Relaxed crystal structures

Ag5BiO4 (P21/c), relaxed in HSE06:
{"group": "P2_1/c", "cell": {"a": 5.982, "b": 8.846, "c": 14.11, "beta": 114.06}, "sites": [["Ag", "2a", 0, 0, 0], ["Ag", "2d", 0.5, 0, 0.5], ["Ag", "4e", 0.1265, 0.1346, 0.6512], ["Ag", "4e", 0.1183, 0.2304, 0.3765], ["Ag", "4e", 0.2112, 0.5039, 0.7433], ["Ag", "4e", 0.3765, 0.7298, 0.1258], ["Bi", "4e", 0.3988, 0.6268, 0.38], ["O", "4e", 0.0418, 0.6374, 0.3805], ["O", "4e", 0.1973, 0.6022, 0.1982], ["O", "4e", 0.4389, 0.1458, 0.9454], ["O", "4e", 0.4462, 0.6352, 0.8698]]}

Ag2HgO2 (P43212), relaxed in HSE06:
{"group": "P4_32_12", "cell": {"a": 6.461, "c": 8.285}, "sites": [["Ag", "8b", 0.0042, 0.2477, 0.1236], ["Hg", "4a", 0.7747, 0.7747, 0], ["O", "8b", 0.1476, 0.2544, 0.7344]]}

Ag2W2O7 (P-1), relaxed in HSE06:
{"group": "P-1", "cell": {"a": 6.018, "b": 7.429, "c": 7.717, "alpha": 73.14, "beta": 88.77, "gamma": 82.78}, "sites": [["Ag", "2i", 0.2588, 0.236, 0.2124], ["Ag", "2i", 0.261, 0.7723, 0.5733], ["W", "2i", 0.2444, 0.2113, 0.7165], ["W", "2i", 0.2051, 0.8063, 0.061], ["O", "2i", 0.0655, 0.8158, 0.2996], ["O", "2i", 0.121, 0.1394, 0.9887], ["O", "2i", 0.2223, 0.4532, 0.6783], ["O", "2i", 0.2422, 0.5668, 0.0944], ["O", "2i", 0.275, 0.8935, 0.8227], ["O", "2i", 0.3297, 0.1789, 0.5065], ["O", "2i", 0.467, 0.8427, 0.1626]]}

Ag5BiO4 (P21/c), relaxed in r2SCAN:
{"group": "P2_1/c", "cell": {"a": 5.902, "b": 8.885, "c": 13.75, "beta": 113.92}, "sites": [["Ag", "2a", 0, 0, 0], ["Ag", "2d", 0.5, 0, 0.5], ["Ag", "4e", 0.1125, 0.141, 0.6474], ["Ag", "4e", 0.1153, 0.2305, 0.3748], ["Ag", "4e", 0.2091, 0.5083, 0.7451], ["Ag", "4e", 0.3745, 0.7277, 0.1226], ["Bi", "4e", 0.4164, 0.6202, 0.3771], ["O", "4e", 0.0537, 0.6339, 0.3796], ["O", "4e", 0.1955, 0.593, 0.1945], ["O", "4e", 0.4314, 0.1378, 0.942], ["O", "4e", 0.4664, 0.6378, 0.8704]]}
